Relaxed structures from a DFT study of these cases:
- HfCl4 adsorbed on a full inhibitor layer of (dimethylamino)trimethylsilane (bound by SiMe3(NMe2) + H* → SiC3H9* + C2H7N; 2.7 per nm²) on amorphous WO3 with 4.1 OH per nm² (a model of tungsten's native oxide)
- the reaction O-H* + HfCl4 → O-HfCl3* + HCl at a full inhibitor layer of (dimethylamino)trimethylsilane (bound by SiMe3(NMe2) + H* → SiC3H9* + C2H7N; 2.7 per nm²) on amorphous WO3 with 4.1 OH per nm² (a model of tungsten's native oxide)
- the reaction O-[C3H9Si]* + HfCl4 → O-HfCl3* + [C3H9Si]Cl at a full inhibitor layer of (dimethylamino)trimethylsilane (bound by SiMe3(NMe2) + H* → SiC3H9* + C2H7N; 2.7 per nm²) on amorphous WO3 with 4.1 OH per nm² (a model of tungsten's native oxide)
- HfCl4 adsorbed on a full inhibitor layer of (dimethylamino)trimethylsilane (bound by SiMe3(NMe2) + H* → SiC3H9* + C2H7N; 2.7 per nm²), less one molecule per cell, on amorphous WO3 with 4.1 OH per nm² (a model of tungsten's native oxide)
- the reaction O-H* + HfCl4 → O-HfCl3* + HCl at a full inhibitor layer of (dimethylamino)trimethylsilane (bound by SiMe3(NMe2) + H* → SiC3H9* + C2H7N; 2.7 per nm²), less one molecule per cell, on amorphous WO3 with 4.1 OH per nm² (a model of tungsten's native oxide)
- the reaction O-[C3H9Si]* + HfCl4 → O-HfCl3* + [C3H9Si]Cl at a full inhibitor layer of (dimethylamino)trimethylsilane (bound by SiMe3(NMe2) + H* → SiC3H9* + C2H7N; 2.7 per nm²), less one molecule per cell, on amorphous WO3 with 4.1 OH per nm² (a model of tungsten's native oxide)

They can include metastable forms and reference structures, such as a clean host or a free molecule. Learned potentials proposed many of the starting structures, and made any amorphous part.

A slab (C12Cl4H38HfO75Si4W24), relaxed in r2SCAN+rVV10 with the first 41 atoms held:
158
Lattice="13 0 0 -6.5 11.2583 0 0 0 30" pbc="T T F"
O 9.265 6.312 6
O 4.03 7.802 6.834
O 5.083 1.396 6.901
O 6.802 7.093 6.995
W 8.525 6.497 7.505
O 9.619 2.319 7.848
W 5.19 7.299 7.954
O -4.59 11.031 8.09
O 8.461 4.839 8.161
O -3.351 7.589 8.39
W 5.209 1.922 8.495
O -0.436 8.037 8.541
O 4.078 3.421 8.591
O 6.772 2.964 8.651
O 0 2.267 8.779
O 4.562 5.848 8.786
O 1.914 5.646 9.039
W 8.707 3.062 9.056
O 5.324 8.605 9.173
O 6.236 0.538 9.312
O -2.498 9.727 9.434
O 3.776 1.086 9.534
O 7.17 6.813 9.628
W -1.751 8.041 9.59
W 3.143 4.679 9.686
W -3.952 10.958 9.659
O -5.116 9.355 10.006
O -2.032 6.262 10.066
O 8.383 1.628 10.191
O 9.856 3.882 10.182
O 2.038 3.284 10.321
W 0.402 2.379 10.408
O 1.269 0.734 10.642
W 6.707 8.163 10.662
O -0.513 4.042 10.75
W 7.045 0.512 11.014
O 11.819 1.503 11.228
O 2.555 7.682 11.188
O 1.342 10.29 11.179
O 3.686 5.254 11.291
O -0.996 8.367 11.286
O 5.708 9.842 11.386
W -1.947 4.92 11.46
O 5.273 7.297 11.624
O 5.379 0.148 11.753
O -3.502 10.384 11.792
O 9.204 5.709 11.977
W 11.589 0.001 12.22
O 7.731 7.908 12.205
O -1.018 6.092 12.45
W 3.578 7.053 12.376
O 7.235 1.678 12.49
O 3.232 1.667 12.622
O 3.43 11.028 12.662
O 10.606 3.743 12.798
W 3.895 0.138 12.947
O 0.597 2.824 12.874
W -0.776 8.133 13.19
W 8.727 6.772 13.329
O -2.734 7.691 13.295
O 0.996 8.762 13.279
O 2.296 6.038 13.421
O 3.601 8.482 13.555
O -1.397 9.665 13.738
O 12.486 0.108 13.757
O 7.17 5.93 13.988
O 4.556 5.866 14.053
O 5.315 0.947 14.219
W 6.802 1.938 14.32
O 6.086 3.528 14.264
O 7.944 0.043 14.417
O 8.641 2.844 14.381
W 2.264 9.727 14.351
O 9.629 5.467 14.549
W 0.735 3.208 14.566
O 2.636 3.412 14.646
O -3.668 10.89 14.553
W 10.132 3.742 14.768
O -0.979 3.938 14.84
O -0.519 7.204 14.78
H -0.06 6.342 14.932
O -4.648 8.088 14.916
W 2.941 5.259 15.045
O 10.82 1.765 15.144
O 3.995 10.424 15.345
O 1.049 4.979 15.388
W 5.982 5.507 15.393
O 0.422 1.734 15.546
W -4.569 9.721 15.614
W 11.771 0.372 15.664
O 1.781 9.052 15.829
O 6.756 10.308 15.951
O 4.388 4.643 16.1
O 7.002 1.868 16.206
O 2.733 6.626 16.249
O 5.982 6.986 16.236
H -0.44 10.134 16.446
H 7.194 3.594 16.526
O 9.96 3.846 16.604
O 7.103 4.572 16.56
H -1.82 11.223 16.609
H -2.443 6.865 16.663
O -3.791 9.608 17.127
C -0.935 10.837 17.119
H 0.031 7.273 17.313
H -0.219 4.866 17.446
H 8.941 6.685 17.359
O 11.767 0.571 17.493
C -2.993 6.537 17.549
Si 6.666 0.986 17.591
H 2.234 10.93 17.619
H 3.509 9.214 17.728
Si -2.636 4.767 17.949
Si 2.44 7.002 17.869
H 2.011 0.721 17.959
H -1.282 10.282 17.994
H 1.234 2.3 18.133
C 0.687 7.576 18.13
H 4.684 7.964 18.13
H 4.884 2.562 18.218
H -0.676 3.337 18.194
C -0.833 4.416 18.228
H 0.653 8.664 18.177
C 8.309 0.44 18.267
H 9.011 1.276 18.299
C 3.669 8.312 18.319
H -2.704 7.192 18.375
H 6.831 9.325 18.405
H 2.037 4.649 18.538
C 1.347 1.317 18.588
H 3.76 5.031 18.61
C 5.774 2.172 18.719
C 2.761 5.421 18.808
Si 12.732 0.442 18.886
H 6.394 3.025 19.004
H 0.284 7.173 19.062
H 8.278 4.297 19.162
H -0.484 4.782 19.196
H 8.223 0.022 19.274
C 6.559 9.915 19.28
C 9.338 4.149 19.37
H 3.573 8.571 19.378
Cl 6.311 6.217 19.541
H 1.849 1.451 19.552
H 5.453 1.67 19.636
H 9.502 3.091 19.577
H 5.697 9.452 19.76
H 2.67 5.596 19.884
H -5.593 9.894 19.973
H 11.655 2.289 20.175
H 10.741 0.779 20.295
C 11.745 1.206 20.262
H 9.592 4.701 20.281
Cl -3.637 7.867 21.126
H 12.23 0.987 21.218
Hf 7.302 6.897 21.495
Cl 5.919 8.35 22.636
Cl 7.605 5.047 22.83

A slab (C12Cl4H38HfO75Si4W24), relaxed in r2SCAN+rVV10 with the first 41 atoms held:
158
Lattice="13 0 0 -6.5 11.2583 0 0 0 30" pbc="T T F"
O 9.265 6.312 6
O 4.03 7.802 6.834
O 5.083 1.396 6.901
O 6.802 7.093 6.995
W 8.525 6.497 7.505
O 9.619 2.319 7.848
W 5.19 7.299 7.954
O -4.59 11.031 8.09
O 8.461 4.839 8.161
O -3.351 7.589 8.39
W 5.209 1.922 8.495
O -0.436 8.037 8.541
O 4.078 3.421 8.591
O 6.772 2.964 8.651
O 0 2.267 8.779
O 4.562 5.848 8.786
O 1.914 5.646 9.039
W 8.707 3.062 9.056
O 5.324 8.605 9.173
O 6.236 0.538 9.312
O -2.498 9.727 9.434
O 3.776 1.086 9.534
O 7.17 6.813 9.628
W -1.751 8.041 9.59
W 3.143 4.679 9.686
W -3.952 10.958 9.659
O -5.116 9.355 10.006
O -2.032 6.262 10.066
O 8.383 1.628 10.191
O 9.856 3.882 10.182
O 2.038 3.284 10.321
W 0.402 2.379 10.408
O 1.269 0.734 10.642
W 6.707 8.163 10.662
O -0.513 4.042 10.75
W 7.045 0.512 11.014
O 11.819 1.503 11.228
O 2.555 7.682 11.188
O 1.342 10.29 11.179
O 3.686 5.254 11.291
O -0.996 8.367 11.286
O 5.71 9.843 11.388
W -1.947 4.921 11.462
O 5.273 7.297 11.624
O 5.379 0.151 11.755
O -3.504 10.385 11.793
O 9.207 5.709 11.979
W 11.589 0.002 12.221
O 7.731 7.906 12.205
W 3.577 7.052 12.376
O 7.236 1.681 12.489
O -1.018 6.092 12.451
O 3.229 1.668 12.621
O 3.431 11.028 12.662
O 10.606 3.745 12.802
W 3.894 0.14 12.947
O 0.595 2.824 12.88
W -0.775 8.137 13.189
W 8.729 6.774 13.331
O -2.733 7.694 13.294
O 0.996 8.763 13.276
O 2.298 6.037 13.422
O 3.601 8.481 13.555
O -1.397 9.668 13.739
O 12.486 0.111 13.759
O 7.171 5.931 13.989
O 4.558 5.864 14.055
O 5.315 0.949 14.217
W 6.802 1.939 14.318
O 6.085 3.529 14.264
W 2.266 9.731 14.347
O 7.944 0.045 14.414
O 8.642 2.85 14.382
W 0.734 3.208 14.573
O 2.637 3.411 14.645
O 9.633 5.472 14.553
O -3.67 10.891 14.552
W 10.133 3.746 14.771
O -0.977 3.942 14.845
O -0.521 7.209 14.782
H -0.067 6.345 14.93
O -4.646 8.089 14.917
W 2.941 5.257 15.047
O 10.822 1.768 15.146
O 3.992 10.426 15.343
O 1.054 4.976 15.401
W 5.981 5.508 15.392
O 0.423 1.735 15.552
W -4.571 9.722 15.614
W 11.771 0.374 15.667
O 1.778 9.055 15.823
O 6.752 10.305 15.95
O 4.385 4.646 16.106
O 7.005 1.863 16.203
O 2.737 6.633 16.242
O 5.982 6.985 16.238
H -0.452 10.128 16.394
H 7.19 3.589 16.524
O 9.962 3.846 16.607
O 7.101 4.567 16.558
H -1.826 11.218 16.594
H -2.461 6.896 16.767
O -3.791 9.612 17.126
C -0.937 10.82 17.085
H 8.89 6.63 17.346
H 0.033 7.293 17.313
O 11.766 0.565 17.495
H -0.247 4.904 17.461
Si 6.669 0.958 17.574
C -3.054 6.518 17.604
H 3.609 9.186 17.568
H 2.248 10.911 17.596
H 1.994 0.739 17.931
Si 2.449 7.039 17.853
Si -2.658 4.748 17.973
H -1.275 10.25 17.954
C 0.694 7.6 18.124
H 1.221 2.309 18.189
H 4.877 2.517 18.235
H -0.67 3.356 18.19
C -0.847 4.432 18.241
H 4.691 7.959 18.215
H 0.656 8.688 18.169
C 8.306 0.403 18.254
H 9.002 1.242 18.321
C 3.679 8.356 18.271
H 6.734 9.292 18.401
H 2.116 4.666 18.521
H -2.85 7.157 18.468
C 1.342 1.306 18.598
C 5.773 2.121 18.721
H 3.81 5.128 18.677
C 2.786 5.477 18.822
Si 12.73 0.426 18.894
H 6.389 2.971 19.021
H 8.262 4.122 19.103
H 0.302 7.197 19.061
H -0.496 4.789 19.212
H 1.705 11.216 19.248
H 3.501 8.741 19.279
C 6.544 9.898 19.287
C 9.318 4.07 19.366
Cl 6.483 6.226 19.455
H 1.862 1.398 19.557
H 5.461 1.601 19.631
H 9.57 3.033 19.59
H 5.706 9.457 19.828
H 2.615 5.653 19.889
H -5.566 9.838 19.92
H 11.657 2.282 20.172
H 10.745 0.77 20.314
C 11.749 1.2 20.268
H 9.467 4.658 20.276
H 12.242 0.989 21.221
Hf 5.629 5.97 21.566
Cl 4.667 3.893 21.819
Cl 4.066 7.612 22.008
Cl 7.363 6.184 23.065

A slab (C12Cl4H38HfO75Si4W24), relaxed in r2SCAN+rVV10 with the first 41 atoms held:
158
Lattice="13 0 0 -6.5 11.2583 0 0 0 30" pbc="T T F"
O 9.265 6.312 6
O 4.03 7.802 6.834
O 5.083 1.396 6.901
O 6.802 7.093 6.995
W 8.525 6.497 7.505
O 9.619 2.319 7.848
W 5.19 7.299 7.954
O -4.59 11.031 8.09
O 8.461 4.839 8.161
O -3.351 7.589 8.39
W 5.209 1.922 8.495
O -0.436 8.037 8.541
O 4.078 3.421 8.591
O 6.772 2.964 8.651
O 0 2.267 8.779
O 4.562 5.848 8.786
O 1.914 5.646 9.039
W 8.707 3.062 9.056
O 5.324 8.605 9.173
O 6.236 0.538 9.312
O -2.498 9.727 9.434
O 3.776 1.086 9.534
O 7.17 6.813 9.628
W -1.751 8.041 9.59
W 3.143 4.679 9.686
W -3.952 10.958 9.659
O -5.116 9.355 10.006
O -2.032 6.262 10.066
O 8.383 1.628 10.191
O 9.856 3.882 10.182
O 2.038 3.284 10.321
W 0.402 2.379 10.408
O 1.269 0.734 10.642
W 6.707 8.163 10.662
O -0.513 4.042 10.75
W 7.045 0.512 11.014
O 11.819 1.503 11.228
O 2.555 7.682 11.188
O 1.342 10.29 11.179
O 3.686 5.254 11.291
O -0.996 8.367 11.286
O 5.708 9.842 11.385
W -1.946 4.921 11.46
O 5.274 7.297 11.624
O 5.38 0.149 11.754
O -3.502 10.383 11.791
O 9.206 5.709 11.976
W 11.589 0.001 12.219
O 7.732 7.909 12.205
W 3.578 7.053 12.376
O 7.238 1.675 12.492
O -1.017 6.091 12.45
O 3.231 1.665 12.623
O 3.431 11.029 12.664
O 10.604 3.743 12.798
W 3.895 0.136 12.947
O 0.597 2.821 12.867
W -0.773 8.133 13.19
W 8.729 6.772 13.328
O -2.733 7.691 13.295
O 0.998 8.762 13.281
O 2.293 6.041 13.419
O 3.603 8.482 13.555
O -1.396 9.664 13.739
O 12.487 0.108 13.756
O 4.554 5.864 14.047
O 7.169 5.927 13.98
O 5.315 0.945 14.219
W 6.8 1.938 14.319
O 6.084 3.527 14.257
O 7.946 0.042 14.424
O 8.642 2.844 14.382
W 2.268 9.728 14.354
W 0.735 3.207 14.56
O 2.636 3.412 14.64
O 9.628 5.468 14.55
O -3.667 10.887 14.553
W 10.131 3.743 14.768
O -0.979 3.935 14.836
O -0.52 7.203 14.78
H -0.061 6.341 14.93
O -4.647 8.083 14.917
W 2.939 5.258 15.041
O 10.82 1.764 15.148
O 3.997 10.422 15.346
O 1.048 4.976 15.384
W 5.981 5.507 15.384
O 0.425 1.735 15.542
W -4.566 9.717 15.613
W 11.774 0.372 15.663
O 1.787 9.05 15.831
O 6.759 10.307 15.948
O 4.388 4.644 16.095
O 6.996 1.874 16.206
O 2.731 6.622 16.248
O 5.98 6.988 16.225
H -0.447 10.139 16.426
H 7.19 3.594 16.522
O 9.96 3.844 16.605
O 7.103 4.573 16.552
H -1.823 11.227 16.62
H -2.452 6.88 16.721
O -3.788 9.603 17.126
C -0.932 10.835 17.113
H 0.014 7.244 17.314
H -0.224 4.863 17.444
H 8.919 6.654 17.372
O 11.774 0.568 17.492
H 2.268 10.975 17.546
Si 6.673 0.98 17.587
C -3.017 6.523 17.586
H 3.455 9.22 17.823
H 1.986 0.762 17.857
Si 2.426 6.983 17.87
Si -2.638 4.751 17.96
H -1.269 10.27 17.986
C 0.673 7.561 18.123
H 4.663 7.965 18.097
C 8.323 0.431 18.241
H 1.24 2.319 18.234
H -0.675 3.328 18.185
C -0.833 4.408 18.226
H 0.64 8.65 18.15
H 9.007 1.277 18.332
H 4.885 2.535 18.252
C 3.653 8.285 18.347
H -2.762 7.166 18.433
H 6.773 9.29 18.36
H 2.04 4.611 18.473
C 1.363 1.293 18.579
H 3.75 5.023 18.634
C 5.789 2.151 18.735
C 2.735 5.391 18.793
Si 12.749 0.418 18.878
H 6.404 3.008 19.015
H 0.273 7.175 19.063
H 8.288 4.201 19.166
H -0.479 4.768 19.195
C 6.559 9.882 19.249
H 1.741 11.202 19.217
C 9.353 4.104 19.38
Cl 6.345 6.176 19.395
H 3.598 8.475 19.424
H 1.916 1.321 19.523
H 9.565 3.057 19.6
H 5.489 1.641 19.655
H 5.707 9.438 19.763
H 2.589 5.541 19.866
H -5.564 9.828 19.903
H -1.293 2.264 20.194
H 10.772 0.764 20.307
C 11.783 1.179 20.269
H 9.576 4.678 20.285
H 12.272 0.943 21.218
Cl -3.773 7.735 21.31
Hf 7.149 6.74 21.464
Cl 5.659 8.142 22.532
Cl 7.336 4.82 22.72

A slab (C12Cl3H37HfO75Si4W24), relaxed in r2SCAN+rVV10 with the first 41 atoms held:
156
Lattice="13 0 0 -6.5 11.2583 0 0 0 30" pbc="T T F"
O 9.265 6.312 6
O 4.03 7.802 6.834
O 5.083 1.396 6.901
O 6.802 7.093 6.995
W 8.525 6.497 7.505
O 9.619 2.319 7.848
W 5.19 7.299 7.954
O -4.59 11.031 8.09
O 8.461 4.839 8.161
O -3.351 7.589 8.39
W 5.209 1.922 8.495
O -0.436 8.037 8.541
O 4.078 3.421 8.591
O 6.772 2.964 8.651
O 0 2.267 8.779
O 4.562 5.848 8.786
O 1.914 5.646 9.039
W 8.707 3.062 9.056
O 5.324 8.605 9.173
O 6.236 0.538 9.312
O -2.498 9.727 9.434
O 3.776 1.086 9.534
O 7.17 6.813 9.628
W -1.751 8.041 9.59
W 3.143 4.679 9.686
W -3.952 10.958 9.659
O -5.116 9.355 10.006
O -2.032 6.262 10.066
O 8.383 1.628 10.191
O 9.856 3.882 10.182
O 2.038 3.284 10.321
W 0.402 2.379 10.408
O 1.269 0.734 10.642
W 6.707 8.163 10.662
O -0.513 4.042 10.75
W 7.045 0.512 11.014
O 11.819 1.503 11.228
O 2.555 7.682 11.188
O 1.342 10.29 11.179
O 3.686 5.254 11.291
O -0.996 8.367 11.286
O 5.691 9.833 11.393
W -1.952 4.914 11.477
O 5.281 7.274 11.618
O 5.369 0.186 11.725
O -3.49 10.384 11.741
O 9.222 5.724 11.955
W 11.588 0.007 12.222
O 7.729 7.9 12.208
W 3.591 7.062 12.371
O -1.008 6.081 12.459
O 7.284 1.597 12.565
O 3.193 1.656 12.667
O 3.419 11.085 12.677
O 10.575 3.75 12.829
W 3.882 0.126 12.931
O 0.561 2.858 12.914
W -0.723 8.143 13.169
O 1.023 8.844 13.222
W 8.76 6.778 13.323
O -2.706 7.676 13.309
O 2.235 6.216 13.52
O 3.683 8.548 13.463
O 12.509 0.141 13.736
O -1.392 9.655 13.689
O 7.197 5.84 13.931
O 4.475 5.871 14.073
O 5.328 0.853 14.166
O 6.047 3.411 14.268
W 2.338 9.746 14.296
W 6.798 1.848 14.38
O 9.607 5.459 14.545
O -3.683 10.768 14.461
O 7.98 0.046 14.594
O 8.591 2.805 14.578
W 0.704 3.26 14.596
O 2.582 3.55 14.625
W 10.106 3.737 14.833
O -0.445 7.256 14.764
O -1.001 3.976 14.877
O 8.322 8.031 14.912
H -0.03 6.381 14.979
W 2.829 5.383 15.114
O 10.847 1.79 15.198
W 6.001 5.546 15.31
O 4.058 10.435 15.297
O 0.988 5.094 15.429
O 0.435 1.766 15.551
W -4.546 9.668 15.609
W 11.826 0.389 15.677
O 1.924 8.859 15.667
H -0.412 10.061 15.719
O 6.805 10.32 15.942
O 4.368 4.58 16.02
O 5.966 7.051 16.112
O 6.54 1.755 16.398
O 2.888 6.578 16.494
O 9.983 3.937 16.644
O 6.684 4.473 16.602
Cl 3.746 1.29 16.702
H -1.761 6.788 16.698
C -0.384 10.131 16.8
H 9.255 0.43 16.862
O -3.714 9.525 17.088
H 0.114 9.244 17.191
H -1.415 10.115 17.16
Hf 5.093 3.2 17.319
H -3.434 6.884 17.251
H 3.833 9.347 17.4
Si 6.859 0.432 17.477
O 11.793 0.483 17.496
C -2.427 6.567 17.534
C 8.67 0.745 17.718
H -0.023 4.32 17.663
H 8.773 1.831 17.812
H 2.155 9.473 17.905
Si -2.452 4.777 18.006
H 0.468 6.862 18.098
Si 2.915 7.141 18.116
C 3.098 8.982 18.113
H -0.919 2.907 18.231
H 5.87 8.904 18.219
H 1.717 0.944 18.341
C -0.809 3.988 18.342
Cl 2.912 3.778 18.355
H -2.123 7.187 18.382
H 5.266 6.387 18.482
H 9.077 0.282 18.611
H 7.489 9.357 18.753
C 1.253 6.753 18.851
Si 12.509 0.036 18.994
C 6.424 9.482 18.958
H 8.373 4.879 19.143
C 4.372 6.526 19.094
H 3.423 9.265 19.118
C 6.105 0.467 19.193
C 1.058 1.011 19.21
H 5.039 0.678 19.264
H 1.203 5.748 19.262
H 0.895 2.067 19.415
H -0.473 4.186 19.363
C 9.36 4.488 19.391
Cl 6.047 3.553 19.455
H -0.274 10.671 19.478
H 9.241 3.432 19.64
H 4.179 5.607 19.634
H 1.047 7.471 19.65
H 4.613 7.31 19.816
H 6.64 1.079 19.912
H 6.224 9.044 19.94
H 1.604 0.585 20.058
H 10.92 1.519 20.172
C 11.269 0.492 20.303
H 9.714 5.007 20.287
H 3.898 11.096 20.335
H 11.764 0.435 21.276

A slab (C12H38O75Si4W24), relaxed in r2SCAN+rVV10 with the first 41 atoms held:
153
Lattice="13 0 0 -6.5 11.2583 0 0 0 30" pbc="T T F"
O 9.265 6.312 6
O 4.03 7.802 6.834
O 5.083 1.396 6.901
O 6.802 7.093 6.995
W 8.525 6.497 7.505
O 9.619 2.319 7.848
W 5.19 7.299 7.954
O -4.59 11.031 8.09
O 8.461 4.839 8.161
O -3.351 7.589 8.39
W 5.209 1.922 8.495
O -0.436 8.037 8.541
O 4.078 3.421 8.591
O 6.772 2.964 8.651
O 0 2.267 8.779
O 4.562 5.848 8.786
O 1.914 5.646 9.039
W 8.707 3.062 9.056
O 5.324 8.605 9.173
O 6.236 0.538 9.312
O -2.498 9.727 9.434
O 3.776 1.086 9.534
O 7.17 6.813 9.628
W -1.751 8.041 9.59
W 3.143 4.679 9.686
W -3.952 10.958 9.659
O -5.116 9.355 10.006
O -2.032 6.262 10.066
O 8.383 1.628 10.191
O 9.856 3.882 10.182
O 2.038 3.284 10.321
W 0.402 2.379 10.408
O 1.269 0.734 10.642
W 6.707 8.163 10.662
O -0.513 4.042 10.75
W 7.045 0.512 11.014
O 11.819 1.503 11.228
O 2.555 7.682 11.188
O 1.342 10.29 11.179
O 3.686 5.254 11.291
O -0.996 8.367 11.286
O 5.71 9.841 11.389
W -1.947 4.921 11.461
O 5.274 7.295 11.624
O 5.38 0.15 11.753
O -3.503 10.387 11.791
O 9.205 5.712 11.977
W 11.587 0.001 12.22
O 7.73 7.909 12.206
W 3.578 7.051 12.376
O 7.24 1.673 12.493
O -1.018 6.093 12.451
O 3.235 1.673 12.616
O 3.429 11.028 12.662
O 10.605 3.747 12.801
W 3.895 0.143 12.945
O 0.592 2.825 12.879
W -0.775 8.135 13.19
W 8.729 6.775 13.33
O -2.733 7.695 13.295
O 0.998 8.759 13.281
O 2.297 6.038 13.424
O 3.606 8.481 13.554
O -1.396 9.668 13.737
O 12.482 0.117 13.757
O 7.171 5.932 13.99
O 4.558 5.862 14.052
O 5.315 0.947 14.219
W 6.805 1.933 14.322
O 6.092 3.524 14.266
O 7.943 0.036 14.425
O 8.643 2.845 14.381
W 2.27 9.723 14.353
O 9.629 5.473 14.549
O -3.672 10.901 14.549
W 0.73 3.209 14.572
O 2.634 3.406 14.644
W 10.13 3.747 14.773
O -0.982 3.942 14.847
O -0.521 7.207 14.781
H -0.063 6.345 14.933
O -4.648 8.097 14.916
W 2.944 5.25 15.043
O 10.815 1.771 15.155
O 3.994 10.426 15.342
O 1.052 4.976 15.396
W 5.983 5.504 15.392
O 0.417 1.738 15.554
W -4.571 9.731 15.611
W 11.768 0.376 15.667
O 1.799 9.041 15.831
O 6.753 10.315 15.949
O 4.391 4.63 16.093
O 7.01 1.857 16.207
O 5.977 6.979 16.241
O 2.748 6.611 16.258
H -0.416 10.099 16.414
H 7.194 3.59 16.529
O 9.944 3.863 16.606
O 7.102 4.567 16.562
H -1.793 11.189 16.595
H -2.385 6.906 16.685
O -3.791 9.628 17.123
C -0.906 10.798 17.095
H 8.954 6.735 17.271
H 0.056 7.265 17.324
O 11.75 0.56 17.495
H -0.275 4.853 17.517
C -2.996 6.575 17.528
Si 6.698 0.941 17.577
H 2.269 10.869 17.601
H 3.729 9.051 17.705
Si 2.457 6.946 17.885
H 1.963 0.758 17.983
Si -2.697 4.8 17.955
H -1.248 10.236 17.968
C 0.718 7.559 18.141
C 8.344 0.387 18.241
H 1.161 2.322 18.181
H 0.705 8.648 18.182
H 9.052 1.219 18.272
H 4.913 2.491 18.259
H -0.765 3.339 18.272
C -0.91 4.42 18.293
H -2.76 7.219 18.379
H 4.72 7.759 18.381
C 3.723 8.2 18.389
H 6.703 9.309 18.391
H 2.06 4.558 18.452
C 1.293 1.335 18.624
C 5.815 2.1 18.738
H 3.762 4.985 18.661
C 2.74 5.342 18.795
Si 12.691 0.43 18.906
H 6.435 2.952 19.026
H 8.152 4.513 19.094
H 0.305 7.169 19.074
H 1.753 11.234 19.25
C 9.185 4.251 19.334
H -0.571 4.791 19.262
C 6.538 9.905 19.288
H 3.508 8.571 19.396
H 9.235 3.177 19.518
H 1.797 1.464 19.586
H 5.513 1.581 19.652
H 2.563 5.482 19.865
H 5.729 9.446 19.856
H -5.548 9.853 19.886
H 11.502 2.256 20.128
H 10.689 0.697 20.31
C 11.664 1.186 20.258
H 9.453 4.762 20.263
H 12.163 1.038 21.22

A slab (C12Cl4H38HfO75Si4W24), relaxed in r2SCAN+rVV10 with the first 41 atoms held:
158
Lattice="13 0 0 -6.5 11.2583 0 0 0 30" pbc="T T F"
O 9.265 6.312 6
O 4.03 7.802 6.834
O 5.083 1.396 6.901
O 6.802 7.093 6.995
W 8.525 6.497 7.505
O 9.619 2.319 7.848
W 5.19 7.299 7.954
O -4.59 11.031 8.09
O 8.461 4.839 8.161
O -3.351 7.589 8.39
W 5.209 1.922 8.495
O -0.436 8.037 8.541
O 4.078 3.421 8.591
O 6.772 2.964 8.651
O 0 2.267 8.779
O 4.562 5.848 8.786
O 1.914 5.646 9.039
W 8.707 3.062 9.056
O 5.324 8.605 9.173
O 6.236 0.538 9.312
O -2.498 9.727 9.434
O 3.776 1.086 9.534
O 7.17 6.813 9.628
W -1.751 8.041 9.59
W 3.143 4.679 9.686
W -3.952 10.958 9.659
O -5.116 9.355 10.006
O -2.032 6.262 10.066
O 8.383 1.628 10.191
O 9.856 3.882 10.182
O 2.038 3.284 10.321
W 0.402 2.379 10.408
O 1.269 0.734 10.642
W 6.707 8.163 10.662
O -0.513 4.042 10.75
W 7.045 0.512 11.014
O 11.819 1.503 11.228
O 2.555 7.682 11.188
O 1.342 10.29 11.179
O 3.686 5.254 11.291
O -0.996 8.367 11.286
O 5.701 9.832 11.419
W -1.943 4.931 11.457
O 5.277 7.273 11.625
O 5.339 0.152 11.683
O -3.519 10.364 11.745
O 9.237 5.746 11.949
W 11.58 0.01 12.233
O 7.729 7.893 12.21
O -1 6.079 12.447
W 3.584 7.064 12.372
O 7.279 1.533 12.547
O 3.175 1.689 12.527
O 3.419 11.064 12.701
O 10.572 3.747 12.826
W 3.872 0.18 12.871
O 0.532 2.865 12.907
W -0.693 8.187 13.172
O 1.054 8.815 13.238
W 8.808 6.818 13.316
O -2.682 7.718 13.278
O 2.315 6.117 13.532
O 3.673 8.517 13.496
O -1.359 9.681 13.728
O 12.472 0.166 13.761
O 7.221 5.869 13.955
O 5.237 0.922 14.134
O 6.065 3.502 14.103
O 4.548 5.861 14.107
W 6.712 1.911 14.404
W 2.332 9.749 14.356
O -3.716 10.873 14.429
O 8.589 2.814 14.473
O 9.616 5.472 14.507
O 7.931 0.006 14.597
W 0.695 3.245 14.592
O 2.62 3.461 14.561
W 10.095 3.719 14.756
O -0.46 7.25 14.756
O -1.014 3.962 14.909
H -0.029 6.38 14.922
O -4.648 8.1 14.883
W 2.946 5.225 15.091
O 10.811 1.802 15.246
W 6.038 5.527 15.277
O 4.039 10.439 15.34
O 1.055 5.003 15.418
O 0.413 1.77 15.568
W -4.537 9.75 15.573
W 11.8 0.396 15.715
O 1.936 8.852 15.735
O 6.8 10.358 15.954
O 4.522 4.474 16.092
O 6.025 6.988 16.14
O 6.542 1.918 16.226
H -2.184 6.905 16.412
H 7.967 4.161 16.539
O 7.022 4.423 16.521
O 2.843 6.379 16.502
O 9.767 3.966 16.602
Cl 3.549 1.77 16.685
H 8.619 0.21 17.015
O -3.652 9.654 17.023
H -3.815 6.884 17.099
H -0.805 10.809 17.066
C -2.761 6.671 17.307
H -0.234 4.395 17.432
H -0.084 6.632 17.426
H 0.513 8.278 17.449
O 11.778 0.508 17.532
Hf 5.389 3.08 17.549
H 2.257 9.848 17.688
Si -2.639 4.916 17.885
C 2.206 10.9 17.944
C 0.559 7.324 17.965
Si 2.282 6.653 18.091
H -2.451 7.356 18.099
H 3.85 8.545 18.087
C -0.969 4.185 18.206
H 6.029 8.978 18.24
C -0.829 10.709 18.152
H -1.095 3.101 18.27
H 1.662 1.198 18.365
H 1.948 4.192 18.378
H -0.891 9.642 18.384
H 3.124 11.197 18.441
H -1.735 11.176 18.528
H -5.365 9.513 18.738
C 3.47 7.86 18.846
Cl 5.662 5.117 18.906
Si 7.225 0.045 18.952
Si 12.539 0.104 19.024
Cl 7.491 2.194 18.989
C 2.237 5.038 19.006
H 0.15 7.436 18.975
C 6.57 9.582 18.969
C 0.99 1.225 19.226
H -0.569 4.531 19.161
H 8.285 4.953 19.279
H 4.318 7.334 19.281
H 0.718 2.264 19.411
C 9.35 4.77 19.428
H 3.194 4.801 19.463
Cl 4.409 2.277 19.649
H 2.981 8.452 19.624
H 1.496 5.108 19.807
H 9.474 3.817 19.941
H 6.409 9.125 19.95
H 1.576 0.882 20.085
H 9.718 5.555 20.098
H 10.72 1.351 20.182
C 11.261 0.415 20.342
H 4.036 10.862 20.418
C 0.789 10.862 20.753
H 0.786 9.775 20.873
H 8.178 0.002 21.243
H 6.409 0.003 21.261
H 11.775 0.49 21.304
